Relaxed surfaces of LaCa3Co4N4 (P-42m)

Miller indices refer to the conventional cell with roughly a = 5.1 Å, c = 7.1 Å. A slab's termination, or an adsorbate's site, needn't be the most stable one. Unless it was free, the lattice is the bulk crystal's, which may come from another functional.

A (001) slab (6 Ca, 8 Co, 2 La and 8 N atoms, net moment 0.6 μB), relaxed in r2SCAN with the first 10 atoms held:
24
Lattice="5.0551 0 0 0 5.0551 0 0 0 30.052" pbc="T T F"
Co 2.528 0 13.266
N 1.273 1.273 13.267
Co 0 2.528 13.266
N 3.782 3.782 13.267
Ca 0 0 15.026
Ca 2.528 2.528 15.026
Co 2.528 0 16.786
N 3.782 1.273 16.785
Co 0 2.528 16.786
N 1.273 3.782 16.785
Ca 0 0 7.973
Co 2.528 0 9.554
N 3.841 1.214 9.593
Co 0 2.528 9.563
N 1.214 3.841 9.593
Ca 2.528 2.528 11.313
La 0 0 11.462
Ca 2.528 2.528 18.55
La 0 0 18.697
Co 2.528 0 20.409
N 1.345 1.345 20.381
Co 0 2.528 20.418
N 3.71 3.71 20.381
Ca 2.528 2.528 21.989

A (001) slab (6 Ca, 8 Co, 2 La and 8 N atoms, net moment 0.9 μB), relaxed in r2SCAN with the first 12 atoms held:
24
Lattice="5.0551 0 0 0 5.0551 0 0 0 28.2934" pbc="T T F"
La 0 0 11.423
Ca 2.528 2.528 11.423
Co 2.528 0 13.266
N 1.273 1.273 13.267
Co 0 2.528 13.266
N 3.782 3.782 13.267
Ca 0 0 15.026
Ca 2.528 2.528 15.026
Co 2.528 0 16.786
N 3.782 1.273 16.785
Co 0 2.528 16.786
N 1.273 3.782 16.785
Ca 0 0 7.885
Ca 2.528 2.528 7.927
Co 2.528 0 9.543
Co 0 2.528 9.543
N 3.781 1.274 9.563
N 1.274 3.781 9.563
La 0 0 18.728
Ca 2.528 2.528 18.704
N 1.28 1.274 20.362
Co 0 2.528 20.388
N 3.775 3.781 20.362
Co 2.528 0 20.5

A (111) slab (12 Ca, 16 Co, 4 La and 16 N atoms, net moment 0.2 μB), relaxed in r2SCAN with the first 20 atoms held:
48
Lattice="7.149 0 0 3.5745 8.0439 0 0 0 27.6668" pbc="T T F"
Ca 3.575 0.051 11.841
Ca 7.149 0.051 11.841
N 1.8 1.626 12.623
N 5.349 1.626 12.623
N 7.149 5.731 12.65
N 3.575 5.719 12.672
Co 5.362 5.724 12.661
Co 8.936 5.724 12.661
Ca 3.575 3.279 13.442
La 7.149 3.279 13.442
Co 1.787 0.833 14.224
Co 5.362 0.833 14.224
Ca 3.575 6.506 15.044
Ca 7.149 6.506 15.044
N 1.775 0.038 15.825
N 5.374 0.038 15.825
N 3.575 4.142 15.852
Co 5.362 4.136 15.863
N 7.149 4.131 15.875
Co 8.936 4.136 15.863
Co 2.392 3.827 7.83
Co 4.827 3.811 7.837
Ca 7.13 1.679 8.636
Ca 3.56 1.527 8.757
N 1.72 3.174 9.395
N 5.466 3.212 9.436
Co 5.359 7.348 9.481
N 7.141 7.29 9.477
N 3.566 7.419 9.49
Co 8.922 7.351 9.481
Ca 7.142 4.903 10.087
La 3.561 4.948 10.186
Co 1.785 2.424 11.016
Co 5.368 2.441 11.032
La 3.574 1.688 16.645
Ca 7.148 1.672 16.652
Co 5.342 7.248 17.411
Co 8.958 7.249 17.41
Ca 3.576 4.802 18.37
Ca 7.15 4.81 18.38
N 5.32 6.503 19.035
N 8.979 6.503 19.033
Co 1.783 2.332 19.1
N 3.574 2.333 19.101
Co 5.364 2.332 19.101
N 7.148 2.351 19.091
Ca 7.151 7.934 19.678
La 3.574 7.905 19.811

A (112) slab (15 Ca, 20 Co, 5 La and 20 N atoms), relaxed in r2SCAN with the first 24 atoms held:
60
Lattice="7.149 0 0 0 10.1506 0 0 0 27.1285" pbc="T T F"
Co 1.787 7.664 11.627
Co 5.362 7.664 11.627
La 0 0.081 11.657
Ca 3.575 0.081 11.657
Co 1.787 2.648 11.686
N 3.575 2.64 11.696
Co 5.362 2.648 11.686
N 0 2.658 11.678
Ca 0 5.156 11.657
Ca 3.575 5.156 11.657
N 1.775 6.404 12.895
N 5.374 6.404 12.895
N 0 0.122 14.233
Co 1.787 0.13 14.224
N 3.575 0.14 14.215
Co 5.362 0.13 14.224
Ca 0 2.638 14.194
Ca 3.575 2.638 14.194
Co 1.787 5.146 14.165
Co 5.362 5.146 14.165
Ca 0 7.714 14.194
La 3.575 7.714 14.194
N 1.8 3.887 15.433
N 5.349 3.887 15.433
N 1.754 1.512 8.318
N 5.395 1.512 8.318
La 3.575 2.73 8.812
Ca 0 2.787 8.966
Ca 0 7.809 9.077
Ca 3.575 7.862 9.081
N 0 5.378 9.191
Co 1.784 5.43 9.216
N 3.575 5.439 9.214
Co 5.365 5.43 9.216
Co 1.768 0.129 9.279
Co 5.381 0.129 9.279
N 1.803 8.887 10.382
N 5.346 8.887 10.382
Ca 0 0.093 16.706
Ca 3.575 0.09 16.743
Co 1.816 2.649 16.716
Co 5.334 2.649 16.716
La 0 5.182 16.733
Ca 3.575 5.164 16.737
N 0 7.749 16.824
N 3.575 7.725 16.824
Co 1.786 7.776 16.864
Co 5.363 7.776 16.864
N 1.813 1.422 18.016
N 5.336 1.422 18.015
Co 1.678 10.102 19.124
Co 5.471 10.102 19.124
Ca 0 2.533 19.207
La 3.575 2.486 19.326
N 0 5.032 19.285
Co 1.79 5.032 19.273
Co 5.359 5.032 19.273
N 3.575 5.057 19.276
Ca 3.575 7.563 19.308
Ca 0 7.549 19.368

A (113) slab (18 Ca, 24 Co, 6 La and 24 N atoms, net moment 1.2 μB), relaxed in r2SCAN with the first 30 atoms held:
72
Lattice="7.149 0 0 3.5745 12.9198 0 0 0 27.6804" pbc="T T F"
N 5.349 7.01 11.807
N 8.949 7.01 11.807
Co 1.787 0.597 11.878
N 3.575 0.587 11.886
Co 5.362 0.597 11.878
N 7.149 0.608 11.871
Ca 3.575 3.062 12.341
Ca 7.149 3.062 12.341
Co 1.787 5.527 12.805
Co 5.362 5.527 12.805
Ca 3.575 8.038 13.338
La 7.149 8.038 13.338
N 1.775 4.043 13.801
N 5.374 4.043 13.801
N 3.575 10.54 13.879
Co 5.362 10.55 13.871
Co 8.936 10.55 13.871
N 7.149 10.561 13.865
Ca 3.575 0.095 14.335
Ca 7.149 0.095 14.335
Co 1.787 2.56 14.799
Co 5.362 2.56 14.799
La 3.575 5.071 15.332
Ca 7.149 5.071 15.332
N 1.8 1.076 15.795
N 5.349 1.076 15.795
N 3.575 7.594 15.859
Co 5.362 7.583 15.865
N 7.149 7.573 15.873
Co 8.936 7.583 15.865
N 1.749 0.107 8.309
N 5.404 0.101 8.307
Ca 3.591 9.367 8.343
Ca 7.136 9.427 8.376
La 3.576 1.208 9.049
Co 5.338 11.51 9.024
Co 8.962 11.495 8.997
Ca 7.15 1.231 9.227
N 8.93 9.924 9.834
N 7.149 3.67 9.947
N 5.372 9.946 9.86
Co 1.783 3.707 9.986
N 3.574 3.712 9.989
Co 5.366 3.708 9.985
Ca 7.147 6.045 10.315
Ca 3.577 6.078 10.321
Co 5.357 8.45 10.775
Co 8.942 8.459 10.781
Ca 7.15 11.08 11.341
La 3.57 11.061 11.363
Ca 3.575 10.033 16.283
Ca 7.149 10.03 16.308
Co 5.391 12.511 16.783
Co 8.907 12.512 16.786
Ca 3.574 2.056 17.489
La 7.148 2.063 17.476
Co 1.787 4.577 17.778
N 3.574 4.559 17.786
Co 5.362 4.577 17.778
N 7.149 4.602 17.77
N 5.386 11.015 17.763
N 8.911 11.015 17.764
Ca 7.149 6.978 18.307
Ca 3.575 6.937 18.355
Co 5.262 9.403 18.606
Co 9.037 9.401 18.604
Ca 3.575 11.773 19.256
La 7.149 11.732 19.41
Co 1.786 1.184 19.786
N 3.575 1.175 19.774
Co 5.363 1.183 19.786
N 7.149 1.166 19.776
